Relaxed structures from a DFT study of B on Si's site in SiC (F-43m)

They can include metastable forms and reference structures, such as a clean host or a free molecule. Learned potentials proposed many of the starting structures, and made any amorphous part.

A periodic cell (BC128Si127, charge -1), relaxed in DD-r2SCAN (15.3% exact exchange):
256
Lattice="-8.6887 8.6887 8.6887 8.6887 -8.6887 8.6887 8.6887 8.6887 -8.6887" pbc="T T T"
C 7.604 7.602 -7.602
Si 6.523 8.685 -6.52
C 5.43 7.603 -5.431
Si 6.525 6.516 -4.353
Si 4.345 4.343 -4.344
Si 4.345 8.69 -4.343
C 3.258 3.257 -3.257
C 7.603 3.26 -3.261
C 11.947 3.259 -3.259
C 5.433 5.431 -3.262
C 9.774 5.431 -3.258
C 3.257 7.603 -3.258
C 7.602 7.604 -3.259
C 5.428 9.778 -3.256
C 3.253 11.96 -3.245
Si 8.686 2.172 -2.173
Si 13.033 2.172 -2.173
Si 2.171 4.342 -2.171
Si 6.516 4.343 -2.173
Si 10.859 4.345 -2.174
Si 4.345 6.516 -2.174
Si 8.688 6.516 -2.174
Si 2.171 8.691 -2.171
Si 6.515 8.69 -2.173
Si 4.34 10.87 -2.168
Si 2.176 13.07 -2.135
C 3.257 1.084 -1.085
C 7.6 1.085 -1.086
C 11.946 1.086 -1.086
C 1.085 3.258 -1.085
C 5.428 3.257 -1.086
C 9.773 3.258 -1.086
C 3.258 5.431 -1.086
C 7.601 5.43 -1.086
C 5.429 7.603 -1.086
C 3.256 9.776 -1.085
C 1.085 11.949 -1.085
Si 8.685 0 0.001
Si 13.034 0 0
Si 2.171 2.164 0.001
Si 6.506 2.163 0.001
Si 10.86 2.172 0.001
Si -0.001 4.342 0
Si 4.343 4.342 0.001
Si 8.685 4.342 0.001
Si 2.171 6.517 0.001
Si 6.515 6.517 0.001
Si -0.001 8.691 0.001
Si 4.343 8.691 0
Si 2.171 10.869 0.001
Si 0.036 13.07 0.006
C 1.153 14.187 1.019
C 7.601 -1.087 1.086
C 11.946 -1.085 1.088
C 1.085 1.084 1.086
C 5.416 1.073 1.082
C 9.773 1.086 1.087
C 14.119 1.085 1.087
C -1.086 3.257 1.087
C 3.256 3.258 1.086
C 7.597 3.254 1.086
C 11.946 3.258 1.087
C 1.084 5.431 1.087
C 5.429 5.43 1.087
C 9.773 5.43 1.087
C -1.088 7.603 1.087
C 3.258 7.603 1.088
C 7.601 7.603 1.087
C 1.085 9.776 1.086
C 5.429 9.776 1.087
C 3.257 11.949 1.086
C -1.074 11.96 1.082
Si 2.176 -0.037 2.136
Si 2.166 13.07 2.136
Si 0.036 15.2 2.136
Si 8.685 -2.172 2.172
Si 13.034 -2.172 2.172
Si 6.506 -0.003 2.169
Si 10.86 0.002 2.175
Si 0.003 2.165 2.169
Si 4.34 2.163 2.169
Si 8.686 2.172 2.174
Si 13.034 2.173 2.174
Si -2.174 4.343 2.174
Si 2.171 4.342 2.172
Si 6.515 4.343 2.174
Si 10.86 4.345 2.175
Si -0.003 6.516 2.175
Si 4.345 6.517 2.175
Si 8.688 6.517 2.175
Si -2.173 8.69 2.174
Si 2.171 8.691 2.172
Si 6.516 8.69 2.174
Si 0.002 10.87 2.169
Si 4.339 10.868 2.169
Si -2.164 13.036 2.169
C 5.416 -1.09 3.246
C 3.253 1.073 3.246
C 1.089 11.96 3.246
C -1.074 14.123 3.246
C 3.257 -3.258 3.257
C 7.6 -3.259 3.258
C 11.946 -3.259 3.259
C 1.085 -1.086 3.257
C 9.773 -1.086 3.259
C -1.087 1.086 3.259
C 7.599 1.084 3.257
C 11.945 1.09 3.263
C -3.261 3.26 3.262
C 1.084 3.257 3.258
C 5.427 3.255 3.257
C 9.773 3.259 3.26
C -1.091 5.431 3.263
C 3.257 5.43 3.259
C 7.602 5.43 3.26
C -3.26 7.603 3.26
C 1.085 7.603 3.259
C 5.433 7.602 3.263
C -1.085 9.778 3.257
C 3.258 9.776 3.258
C -3.257 11.949 3.257
Si 8.686 -4.346 4.345
Si 2.171 -2.172 4.336
Si 6.506 -2.171 4.335
Si 10.86 -2.172 4.345
Si 0.003 -0.004 4.338
Si 4.34 -0.003 4.336
Si 8.686 0.002 4.345
Si -2.173 2.172 4.345
Si 2.172 2.163 4.335
Si 6.515 2.172 4.345
Si -0.003 4.343 4.345
Si 4.345 4.343 4.345
Si 2.171 6.517 4.345
Si -0.003 8.69 4.345
Si 4.345 8.69 4.345
Si -2.173 10.861 4.345
Si 2.17 10.87 4.335
Si 0.002 13.036 4.336
Si 10.86 2.182 4.354
Si -4.349 4.348 4.354
Si 8.692 4.348 4.352
Si -2.183 6.516 4.354
Si 6.525 6.517 4.354
Si -4.35 8.685 4.352
C 7.603 -5.433 5.433
C 5.429 -3.259 5.43
C 9.773 -3.258 5.431
C 3.257 -1.087 5.43
C 7.597 -1.086 5.427
C 1.084 1.085 5.43
C 5.427 1.084 5.428
C 9.773 1.087 5.432
C -1.09 3.26 5.433
C 3.257 3.254 5.427
C 7.601 3.258 5.431
C -3.273 5.435 5.444
C 1.085 5.43 5.431
C 5.43 5.43 5.432
C 9.774 5.431 5.433
C -5.432 7.602 5.433
C -1.088 7.603 5.432
C 3.257 7.603 5.431
C 7.615 7.598 5.444
C -3.259 9.775 5.431
C 1.085 9.779 5.427
C 5.432 9.773 5.433
Si 6.516 -4.346 6.515
Si 4.343 -2.172 6.515
Si 8.685 -2.172 6.515
Si 2.171 0 6.515
Si 6.515 0.002 6.515
Si -0.003 2.173 6.515
Si 4.345 2.172 6.516
Si 8.692 2.179 6.521
Si -2.183 4.348 6.52
Si 2.171 4.342 6.515
Si 6.523 4.348 6.521
Si -0.004 6.516 6.517
Si 4.346 6.517 6.517
Si -2.181 8.685 6.521
Si 2.171 8.691 6.515
Si 6.525 8.685 6.52
Si -4.35 10.854 6.521
Si -4.382 6.511 6.554
Si 8.724 6.522 6.554
Si -6.523 8.652 6.554
C 5.433 -5.434 7.604
C 3.258 -3.259 7.603
C 7.601 -3.258 7.603
C 1.084 -1.085 7.603
C 5.43 -1.086 7.603
C 9.773 -1.086 7.602
C -1.091 1.09 7.604
C 3.257 1.086 7.603
C 7.602 1.087 7.602
C -3.273 3.271 7.607
C 1.085 3.258 7.603
C 5.43 3.259 7.602
C -1.088 5.431 7.604
C 3.257 5.43 7.602
C 7.604 5.431 7.603
C -3.262 7.602 7.603
C 1.085 7.603 7.602
C 5.43 7.602 7.604
C -5.499 5.498 7.671
C -7.536 7.535 7.671
Si 6.525 -6.526 8.688
Si 4.345 -4.347 8.689
Si 2.171 -2.172 8.689
Si 6.515 -2.172 8.689
Si -0.003 0.002 8.689
Si 4.345 0.002 8.689
Si -2.183 2.182 8.688
Si 2.171 2.172 8.689
Si 6.525 2.182 8.69
Si -0.004 4.345 8.689
Si 4.346 4.345 8.689
Si -4.382 4.381 8.684
B -6.518 6.517 8.689
Si -2.182 6.517 8.689
Si 2.171 6.517 8.689
Si 6.524 6.517 8.689
Si -8.653 8.652 8.684
Si -4.382 8.652 8.694
C -5.499 7.535 9.708
C 5.43 -3.259 9.776
C 3.258 -1.085 9.775
C 1.085 1.086 9.775
C 5.433 1.09 9.775
C -1.088 3.259 9.776
C 3.257 3.258 9.776
C -3.262 5.431 9.775
C 1.085 5.43 9.776
C 5.43 5.431 9.775
Si -4.382 6.522 10.825
Si 4.343 -2.172 10.864
Si 2.171 0 10.864
Si -0.003 2.172 10.863
Si 4.345 2.173 10.863
Si -2.181 4.348 10.857
Si 2.171 4.342 10.864
C 3.257 -3.258 11.948
C 1.086 -1.087 11.948
C 3.258 1.085 11.949
C -3.259 3.258 11.947
C -1.085 1.084 11.95
C 1.085 3.254 11.951
Si 2.171 -2.172 13.042
Si 0.002 -0.003 13.043
Si -2.173 2.172 13.034
Si 2.17 2.163 13.043
Si -4.35 4.349 13.026
C 1.089 1.073 14.133
Si 0.002 2.163 15.209
C -1.074 1.073 16.296

A periodic cell (BC128Si127, net moment 1 μB), relaxed in r2SCAN:
256
Lattice="-8.7134 8.7134 8.7134 8.7134 -8.7134 8.7134 8.7134 8.7134 -8.7134" pbc="T T T"
Si 6.535 8.712 -6.536
C 5.445 7.625 -5.446
C 9.801 7.624 -5.449
C 7.621 9.803 -5.445
C 5.442 11.983 -5.442
Si 6.544 6.536 -4.367
Si 4.356 8.714 -4.355
Si 8.71 8.712 -4.358
Si 6.531 10.893 -4.355
C 3.267 3.266 -3.267
C 11.981 3.267 -3.268
C 5.451 5.446 -3.274
C 9.803 5.448 -3.27
C 3.267 7.623 -3.268
C 7.623 7.625 -3.268
C 5.442 9.806 -3.265
C 3.263 11.991 -3.257
Si 2.178 4.355 -2.177
Si 6.536 4.357 -2.183
Si 10.891 4.357 -2.18
Si 4.358 6.534 -2.181
Si 8.713 6.536 -2.18
Si 2.178 8.712 -2.178
Si 6.532 8.715 -2.179
Si 4.352 10.898 -2.174
C 11.979 1.089 -1.09
C 1.09 3.265 -1.087
C 5.445 3.268 -1.092
C 9.802 3.268 -1.09
C 14.164 3.26 -1.088
C 3.268 5.445 -1.09
C 7.624 5.446 -1.09
C 1.089 7.623 -1.088
C 5.445 7.624 -1.09
C 3.266 9.802 -1.089
C 7.616 9.808 -1.088
C 5.424 12.001 -1.083
C 3.17 14.231 -1.017
C 1.16 16.241 -1.017
B 1.986 15.057 -0.191
Si 8.712 0.001 -0.001
Si 13.069 0 0
Si 2.178 2.174 0.001
Si 6.538 2.182 -0.004
Si 10.891 2.178 -0.001
Si 15.257 2.167 0.001
Si -0.001 4.355 0.001
Si 4.356 4.356 -0.001
Si 8.714 4.358 -0.002
Si 2.178 6.534 0.001
Si 6.534 6.535 -0.001
Si -0.001 8.712 0.001
Si 4.356 8.713 0
Si 2.176 10.89 0
Si 6.523 10.902 0.001
Si 4.314 13.098 0.006
Si 0.027 17.385 0.006
C 1.16 14.231 0.993
C 7.622 -1.089 1.089
C 11.979 -1.088 1.091
C 1.087 1.086 1.089
C 5.452 1.096 1.092
C 9.801 1.089 1.089
C 14.158 1.088 1.09
C -1.091 3.266 1.09
C 3.266 3.267 1.089
C 7.625 3.269 1.089
C 11.98 3.267 1.089
C 1.086 5.445 1.091
C 5.445 5.446 1.089
C 9.802 5.447 1.089
C -1.091 7.623 1.09
C 3.267 7.623 1.091
C 7.622 7.624 1.089
C 1.088 9.802 1.089
C 5.444 9.803 1.09
C -1.08 11.991 1.086
C 3.265 11.977 1.088
C 3.349 -1.006 1.172
Si 2.182 13.098 2.137
Si 0.027 15.254 2.137
Si 8.712 -2.18 2.179
Si 13.069 -2.178 2.179
Si 2.164 0.004 2.183
Si 6.536 0 2.179
Si 10.89 0.001 2.18
Si -0.003 2.176 2.178
Si 4.355 2.18 2.179
Si 8.713 2.178 2.178
Si 13.069 2.179 2.18
Si -2.182 4.356 2.18
Si 2.176 4.356 2.179
Si 6.534 4.358 2.178
Si 10.891 4.357 2.178
Si -0.005 6.534 2.182
Si 4.357 6.534 2.18
Si 8.712 6.536 2.178
Si -2.179 8.714 2.179
Si 2.177 8.713 2.179
Si 6.535 8.714 2.18
Si 0.003 10.898 2.175
Si 4.354 10.893 2.178
Si -2.174 13.074 2.175
C 1.094 12.001 3.247
C -1.071 14.165 3.247
C 11.979 -3.269 3.268
C 5.452 -1.087 3.275
C 9.801 -1.09 3.268
C 3.269 1.096 3.275
C 7.624 1.09 3.269
C 11.98 1.092 3.271
C 1.085 3.268 3.269
C 5.445 3.269 3.269
C 9.802 3.268 3.267
C -1.098 5.446 3.274
C 3.266 5.446 3.268
C 7.623 5.446 3.267
C 11.979 5.446 3.267
C -3.27 7.625 3.268
C 1.087 7.624 3.268
C 5.448 7.624 3.271
C 9.802 7.623 3.267
C -1.088 9.806 3.265
C 3.267 9.803 3.267
C 7.625 9.8 3.271
C -3.265 11.983 3.265
C 5.445 11.979 3.268
C 3.266 14.159 3.265
Si 2.178 10.902 4.346
Si 0.004 13.076 4.346
Si 2.178 -2.177 4.353
Si 6.538 -2.183 4.361
Si 10.891 -2.18 4.357
Si 4.355 0 4.359
Si 8.713 -0.001 4.357
Si 2.172 2.182 4.361
Si 6.533 2.178 4.357
Si 10.889 2.183 4.362
Si -4.361 4.361 4.363
Si -0.006 4.357 4.359
Si 4.355 4.358 4.357
Si 8.711 4.355 4.354
Si -2.191 6.536 4.367
Si 2.176 6.535 4.357
Si 6.538 6.533 4.362
Si 10.89 6.534 4.356
Si -4.359 8.712 4.358
Si -0.002 8.715 4.355
Si 4.356 8.714 4.358
Si -2.178 10.893 4.355
Si 6.536 10.889 4.359
Si -4.356 13.069 4.355
Si 4.354 13.068 4.355
C 5.445 -3.271 5.447
C 9.802 -3.269 5.447
C 3.266 -1.089 5.445
C 7.625 -1.09 5.448
C 1.085 1.09 5.446
C 5.445 1.09 5.447
C 9.802 1.088 5.446
C -1.097 3.271 5.45
C 3.266 3.269 5.448
C 7.623 3.267 5.446
C 1.086 5.446 5.447
C 5.444 5.446 5.446
C 9.799 5.443 5.442
C -1.092 7.625 5.446
C 3.266 7.624 5.446
C -3.268 9.803 5.444
C 1.089 9.808 5.439
C 5.448 9.8 5.449
C -1.087 11.985 5.44
C -3.29 5.451 5.466
C 7.633 7.621 5.456
Si 6.536 -4.362 6.536
Si 4.356 -2.18 6.535
Si 8.714 -2.181 6.537
Si 2.176 0.001 6.535
Si 6.534 -0.001 6.536
Si -0.006 2.181 6.536
Si 4.355 2.178 6.536
Si 8.711 2.176 6.534
Si -2.19 4.362 6.541
Si 2.175 4.358 6.537
Si 6.531 4.355 6.534
Si 10.879 4.367 6.546
Si -0.003 6.536 6.536
Si 4.354 6.536 6.536
Si 8.722 6.523 6.546
Si -2.182 8.712 6.533
Si 2.177 8.716 6.532
Si 6.54 8.71 6.54
Si -4.359 10.89 6.533
Si 0 10.894 6.531
Si 4.357 10.89 6.535
Si -4.399 6.54 6.563
Si -6.531 8.672 6.564
C 3.268 -3.269 7.624
C 7.624 -3.269 7.625
C 1.086 -1.088 7.624
C 5.445 -1.09 7.624
C 3.266 1.089 7.624
C 7.623 1.088 7.625
C 1.086 3.268 7.625
C 5.444 3.268 7.625
C 9.799 3.263 7.622
C -1.093 5.448 7.626
C 3.265 5.447 7.625
C 7.619 5.443 7.622
C -3.272 7.624 7.624
C 1.087 7.626 7.623
C 5.444 7.623 7.625
C -5.447 9.799 7.624
C -1.09 9.803 7.621
C 7.643 9.782 7.63
Si 4.358 -4.36 8.713
Si 2.178 -2.178 8.713
Si 6.534 -2.18 8.714
Si -0.005 0.003 8.713
Si 4.357 0.001 8.713
Si 2.176 2.178 8.714
Si 6.538 2.183 8.712
Si -0.003 4.357 8.715
Si 4.354 4.357 8.715
Si 8.722 4.367 8.702
Si -2.184 6.536 8.715
Si 2.176 6.536 8.715
Si 6.532 6.534 8.713
Si -4.353 8.718 8.701
C 5.445 -3.269 9.803
C 3.267 -1.088 9.802
C 1.087 1.089 9.803
C 5.448 1.092 9.803
C -1.092 3.267 9.804
C 3.266 3.267 9.803
C -3.272 5.445 9.803
C 1.087 5.444 9.805
C 5.444 5.446 9.802
C 7.619 7.623 9.802
Si 4.356 -2.178 10.892
Si 2.177 0 10.892
Si -0.002 2.176 10.894
Si 4.356 2.179 10.893
Si -2.182 4.355 10.891
Si 2.177 4.353 10.895
Si -4.353 6.522 10.897
C 3.267 1.088 11.982
C 1.089 3.26 11.987
C -1.09 5.443 11.982
Si 0.003 -0.003 13.076
Si 2.178 2.167 13.08
Si 0 4.352 13.073
C 3.265 -1.091 14.156
C 1.094 1.068 14.179
C -1.087 3.261 14.163
Si 0.004 2.168 15.254

A periodic cell (BC128Si127, charge -1), relaxed in r2SCAN:
256
Lattice="-8.7134 8.7134 8.7134 8.7134 -8.7134 8.7134 8.7134 8.7134 -8.7134" pbc="T T T"
C 7.626 7.624 -7.624
Si 6.541 8.709 -6.539
C 5.446 7.625 -5.446
Si 4.357 4.355 -4.356
Si 6.543 6.534 -4.366
Si 4.357 8.715 -4.356
C 3.267 3.266 -3.266
C 7.625 3.269 -3.27
C 11.98 3.268 -3.268
C 5.449 5.446 -3.271
C 9.802 5.446 -3.268
C 3.267 7.625 -3.267
C 7.624 7.625 -3.268
C 5.443 9.805 -3.265
C 3.262 11.994 -3.254
Si 8.71 2.179 -2.179
Si 13.07 2.178 -2.18
Si 2.177 4.354 -2.177
Si 6.534 4.355 -2.179
Si 10.89 4.357 -2.18
Si 4.358 6.535 -2.18
Si 8.713 6.535 -2.18
Si 2.178 8.716 -2.177
Si 6.534 8.715 -2.179
Si 4.352 10.901 -2.174
Si 2.182 13.107 -2.141
C 3.266 1.087 -1.088
C 7.622 1.089 -1.09
C 11.98 1.09 -1.089
C 1.089 3.267 -1.088
C 5.444 3.266 -1.09
C 9.801 3.267 -1.089
C 3.267 5.446 -1.09
C 7.623 5.446 -1.089
C 5.445 7.624 -1.089
C 3.266 9.803 -1.088
C 1.088 11.983 -1.088
Si 8.71 0 0.001
Si 13.071 0 0
Si 2.177 2.17 0
Si 6.524 2.169 0.001
Si 10.891 2.178 0
Si -0.001 4.354 0
Si 4.355 4.354 0.001
Si 8.71 4.355 0.001
Si 2.177 6.535 0.001
Si 6.534 6.535 0.001
Si -0.001 8.716 0.001
Si 4.355 8.716 0
Si 2.177 10.9 0.001
Si 0.036 13.107 0.006
C 1.156 14.228 1.021
C 7.622 -1.09 1.089
C 11.98 -1.088 1.091
C 1.089 1.087 1.089
C 5.432 1.076 1.086
C 9.801 1.09 1.09
C 14.159 1.088 1.09
C -1.09 3.266 1.09
C 3.266 3.267 1.089
C 7.619 3.264 1.089
C 11.98 3.267 1.09
C 1.087 5.446 1.091
C 5.445 5.446 1.09
C 9.8 5.445 1.09
C -1.091 7.625 1.09
C 3.267 7.624 1.091
C 7.623 7.625 1.09
C 1.089 9.803 1.089
C 5.444 9.804 1.091
C -1.077 11.994 1.086
C 3.266 11.983 1.089
Si 2.183 -0.037 2.142
Si 2.172 13.107 2.142
Si 0.036 15.243 2.142
Si 8.71 -2.178 2.178
Si 13.071 -2.179 2.179
Si 6.525 -0.003 2.176
Si 10.891 0.002 2.181
Si 0.003 2.171 2.175
Si 4.352 2.169 2.176
Si 8.711 2.178 2.181
Si 13.071 2.179 2.18
Si -2.18 4.355 2.18
Si 2.178 4.354 2.178
Si 6.534 4.355 2.181
Si 10.891 4.357 2.181
Si -0.003 6.535 2.181
Si 4.358 6.535 2.181
Si 8.713 6.535 2.181
Si -2.179 8.715 2.181
Si 2.177 8.716 2.179
Si 6.534 8.715 2.18
Si 0.002 10.901 2.176
Si 4.351 10.899 2.175
Si -2.17 13.073 2.176
C 3.266 -3.267 3.266
C 7.622 -3.268 3.267
C 11.98 -3.268 3.268
C 1.088 -1.09 3.266
C 5.432 -1.093 3.255
C 9.801 -1.089 3.268
C -1.09 1.089 3.268
C 3.262 1.076 3.255
C 7.62 1.088 3.266
C 11.98 1.093 3.272
C -3.271 3.269 3.271
C 1.087 3.266 3.267
C 5.443 3.265 3.266
C 9.801 3.268 3.269
C -1.094 5.446 3.272
C 3.267 5.446 3.268
C 7.624 5.445 3.269
C -3.27 7.625 3.269
C 1.088 7.625 3.268
C 5.449 7.624 3.272
C -1.089 9.805 3.267
C 3.267 9.804 3.267
C -3.266 11.983 3.266
C 1.092 11.994 3.255
C -1.077 14.163 3.255
Si 2.177 -2.178 4.349
Si 6.524 -2.178 4.348
Si 0.003 -0.004 4.35
Si 4.352 -0.003 4.348
Si 2.178 2.169 4.348
Si 2.176 10.901 4.348
Si 0.002 13.073 4.348
Si 8.71 -4.358 4.357
Si 10.891 -2.178 4.357
Si 8.711 0.002 4.357
Si -2.18 2.178 4.357
Si 6.534 2.179 4.357
Si 10.892 2.188 4.367
Si -4.361 4.36 4.367
Si -0.003 4.355 4.358
Si 4.357 4.355 4.357
Si 8.717 4.361 4.365
Si -2.189 6.534 4.367
Si 2.177 6.535 4.357
Si 6.544 6.536 4.367
Si -4.362 8.709 4.364
Si -0.003 8.715 4.357
Si 4.357 8.715 4.358
Si -2.18 10.892 4.358
C 7.625 -5.449 5.448
C 5.444 -3.268 5.445
C 9.801 -3.268 5.446
C 3.266 -1.09 5.446
C 7.619 -1.09 5.442
C 1.087 1.088 5.445
C 5.443 1.088 5.444
C 9.801 1.09 5.447
C -1.093 3.269 5.448
C 3.266 3.264 5.442
C 7.623 3.268 5.446
C 1.088 5.446 5.446
C 5.446 5.445 5.447
C 9.802 5.446 5.449
C -5.447 7.624 5.449
C -1.092 7.625 5.447
C 3.267 7.625 5.446
C -3.269 9.803 5.446
C 1.088 9.807 5.443
C 5.447 9.801 5.448
C -3.282 5.45 5.46
C 7.636 7.62 5.46
Si 6.534 -4.358 6.534
Si 4.355 -2.178 6.533
Si 8.71 -2.178 6.533
Si 2.177 0 6.533
Si 6.534 0.002 6.534
Si -0.003 2.179 6.534
Si 4.357 2.178 6.534
Si 8.716 2.186 6.54
Si -2.189 4.36 6.539
Si 2.177 4.355 6.533
Si 6.541 4.361 6.54
Si -0.004 6.535 6.536
Si 4.358 6.536 6.536
Si -2.187 8.709 6.54
Si 2.177 8.716 6.533
Si 6.543 8.71 6.539
Si -4.362 10.884 6.54
Si -4.395 6.53 6.572
Si 8.749 6.54 6.572
Si -6.541 8.677 6.572
C 5.448 -5.45 7.625
C 3.267 -3.268 7.625
C 7.623 -3.268 7.624
C 1.087 -1.088 7.625
C 5.445 -1.089 7.624
C 9.801 -1.089 7.624
C -1.094 1.093 7.625
C 3.267 1.089 7.624
C 7.624 1.091 7.624
C -3.282 3.281 7.629
C 1.088 3.267 7.625
C 5.446 3.268 7.624
C -1.091 5.447 7.625
C 3.266 5.445 7.624
C 7.626 5.446 7.625
C -3.271 7.624 7.625
C 1.088 7.625 7.624
C 5.446 7.624 7.625
C -5.515 5.514 7.693
C -7.557 7.556 7.693
Si 6.543 -6.545 8.713
Si 4.358 -4.359 8.714
Si 2.177 -2.178 8.714
Si 6.534 -2.178 8.714
Si -0.004 0.002 8.714
Si 4.358 0.002 8.714
Si -2.189 2.188 8.713
Si 2.177 2.178 8.714
Si 6.543 2.188 8.715
Si -4.395 4.394 8.709
Si -0.004 4.357 8.714
Si 4.358 4.357 8.714
B -6.536 6.535 8.714
Si -2.188 6.535 8.714
Si 2.177 6.535 8.714
Si 6.543 6.535 8.714
Si -8.678 8.677 8.708
Si -4.395 8.677 8.719
C -5.515 7.556 9.735
C 5.445 -3.268 9.803
C 3.267 -1.088 9.803
C 1.087 1.089 9.803
C 5.449 1.093 9.803
C -1.092 3.268 9.804
C 3.267 3.267 9.804
C -3.271 5.446 9.803
C 1.088 5.445 9.804
C 5.446 5.447 9.803
Si 4.355 -2.179 10.895
Si 2.177 0 10.895
Si -0.003 2.178 10.894
Si 4.357 2.179 10.894
Si -2.187 4.361 10.888
Si 2.177 4.354 10.895
Si -4.395 6.54 10.856
C 3.266 -3.267 11.982
C 1.088 -1.09 11.982
C -1.089 1.087 11.984
C 3.267 1.088 11.983
C -3.269 3.268 11.982
C 1.088 3.263 11.985
Si 2.177 -2.178 13.079
Si 0.002 -0.003 13.08
Si -2.18 2.178 13.071
Si 2.176 2.169 13.08
Si -4.362 4.361 13.063
C 1.092 1.076 14.173
Si 0.002 2.169 15.252
C -1.077 1.076 16.342
